Relaxed structures from a DFT study of these cases:
- solid Ru(C7H7O)(C5H5) (C7H7O has SMILES CC([O-])=C1C=CC=C1); molecular crystal, 4 formula units per primitive cell
- gaseous Ru(C7H7O)(C5H5) (C7H7O has SMILES CC([O-])=C1C=CC=C1); 4 formula units per primitive cell

They can include metastable forms, forms that only their symmetry keeps from distorting, and reference structures, such as a clean host or a free molecule. Many lattices were held, and may come from another functional.

The crystal (Ru(C7H7O)(C5H5)), relaxed in rev-vdW-DF2 with the lattice free:
{"group": "P2_1/c", "cell": {"a": 12.515, "b": 13.473, "c": 5.75, "beta": 90.16}, "sites": [["C", "4e", 0.0274, 0.1431, 0.1858], ["C", "4e", 0.1139, 0.1225, 0.0105], ["C", "4e", 0.1764, 0.6171, 0.8224], ["C", "4e", 0.2256, 0.1266, 0.0896], ["C", "4e", 0.2257, 0.5883, 0.0373], ["C", "4e", 0.2577, 0.6569, 0.6734], ["C", "4e", 0.2636, 0.1535, 0.3192], ["C", "4e", 0.3169, 0.0957, 0.954], ["C", "4e", 0.3376, 0.6105, 0.0223], ["C", "4e", 0.3575, 0.6532, 0.7975], ["C", "4e", 0.377, 0.1405, 0.3222], ["C", "4e", 0.4096, 0.1041, 0.0983], ["H", "4e", 0.0182, 0.2244, 0.2032], ["H", "4e", 0.0465, 0.113, 0.359], ["H", "4e", 0.0484, 0.612, 0.3772], ["H", "4e", 0.0918, 0.6086, 0.7797], ["H", "4e", 0.1858, 0.5526, 0.1829], ["H", "4e", 0.2148, 0.178, 0.4647], ["H", "4e", 0.2459, 0.6864, 0.499], ["H", "4e", 0.3141, 0.0719, 0.7731], ["H", "4e", 0.3963, 0.5976, 0.1588], ["H", "4e", 0.4291, 0.1553, 0.4702], ["H", "4e", 0.434, 0.6805, 0.734], ["H", "4e", 0.4909, 0.0859, 0.0458], ["O", "4e", 0.0921, 0.1057, 0.8029], ["Ru", "4e", 0.2963, 0.5017, 0.7565]]}

A free molecule (12 C, 12 H, 1 O and 1 Ru atoms), relaxed in rev-vdW-DF2:
26
pbc="F F F"
H -2.802 2.404 -1.617
H -2.459 2.935 0.058
H -2.618 1.201 -0.288
H 2.341 -2.796 -0.031
H 1.399 -1.666 -2.314
H 0.258 -3.078 1.685
H -1.256 -1.243 -2.005
H -1.971 -2.129 0.462
H 0.974 0.243 3.047
H 3.046 0.482 1.319
H -1.25 1.198 1.839
H 2.096 1.599 -0.982
O -0.317 2.483 -2.074
C -0.772 2.105 -0.993
C -2.258 2.158 -0.698
C 1.311 -2.501 -0.221
C 0.814 -1.907 -1.43
C 0.21 -2.65 0.687
C -0.593 -1.688 -1.266
C -0.968 -2.147 0.04
C 0.92 0.647 2.038
C 2.018 0.777 1.123
C -0.258 1.145 1.397
C 1.528 1.36 -0.087
C 0.114 1.598 0.074
Ru 0.494 -0.531 0.238

A free molecule (12 C, 12 H, 1 O and 1 Ru atoms), relaxed in rev-vdW-DF2:
26
pbc="F F F"
H 2.007 2.314 -2.623
H 3.112 1.873 -1.285
H 1.446 2.358 -0.912
H -2.644 -0.949 2.366
H -2.935 -1.856 -0.174
H -1.719 1.596 2.249
H -2.171 0.122 -1.864
H -1.431 2.263 -0.366
H 1.249 -0.976 2.788
H 0.456 -3.07 1.266
H 2.001 1.033 1.14
H 0.722 -2.353 -1.353
O 1.484 -0.146 -2.884
C 1.646 0.376 -1.779
C 2.07 1.824 -1.644
C -2.424 -0.391 1.459
C -2.58 -0.87 0.116
C -1.934 0.955 1.397
C -2.178 0.176 -0.778
C -1.779 1.305 0.016
C 1.232 -1.003 1.7
C 0.816 -2.114 0.893
C 1.623 0.062 0.829
C 0.949 -1.745 -0.481
C 1.456 -0.396 -0.534
Ru -0.473 -0.386 0.461
